Orthorhombic ZnCdHfO4 from first principles

ZnCdHfO4 was modelled from Zn2SnO4 (Cmmm; itself a constructed crystal) by replacing Sn by Hf, then replacing 50% of the Zn by Cd in an ordered pattern.

Our DFT code relaxed the cell in r2SCAN, with our DFT code's soft PAW datasets, plane waves to 500 eV, Gaussian smearing of 0.02 eV. That geometry also served for the hybrid HSE06 (VASP). A copy was also relaxed with PBEsol (our DFT code).

Computing times, on virtual CPUs of a shared AMD EPYC server
Method | k-points | One run
r2SCAN (our DFT code) | 5×5×7 | 42 s on 1 CPU
PBEsol (our DFT code) | 5×5×7 | 26 s on 1 CPU
M11-L (VASP) | 5×5×7 | not given
r2SCAN+D3(BJ)-ATM (our DFT code) | 5×5×7 | 22 s on 1 CPU
HSE06 (VASP) | 3×3×4 | not given
DD-RSH-CAM (our DFT code) | 3×3×4 | 52 s on 1 CPU
One run is the wall time to compute the 7-atom cell from scratch, at fixed geometry with those k-points, plus any analysis of its bands, orbitals and charges, which differs between methods. One run of DD-RSH-CAM (our DFT code) leaves out the run for its permittivity.

A machine-learned potential finds that this structure, once disturbed, distorts and gains at least 25 meV per atom.

The crystal is orthorhombic (Amm2). Its primitive cell in extended XYZ format, in Å:
7
Lattice="2.8787 -4.8004 0 2.8787 4.8004 0 0 0 3.2591" pbc="T T T"
O 1.49 -0.082 0
O 4.268 -0.082 0
O 2.879 -1.945 1.63
O 2.879 2.127 1.63
Cd 2.879 -3.246 0
Zn 2.879 3.216 0
Hf 2.879 0.012 1.63

Hf has 6 O at 1.96 to 2.14 Å; Zn has 4 O at 1.96 to 2.12 Å; Cd has 4 O at 2.08 to 2.21 Å.

At 0 K, r2SCAN finds no imaginary vibration at the zone centre, though PBEsol finds it unstable against strain.

Property | r2SCAN | HSE06 | PBEsol
Band gap (eV) | 2.20 | 3.31 | 1.63
Formation energy (eV/atom) | −2.308 | n/a | −2.110
Volume per atom (Å³) | 12.87 | n/a | 12.75
Harmonic-mean electron mass (m_e) | 0.302 | n/a | 0.269
Long-wavelength refractive index | 2.10 | n/a | 2.23

In r2SCAN the gap is indirect; the valence edge is mainly O p. The hybrid DD-RSH-CAM in our DFT code disagrees on the band gap, giving 4.45 eV.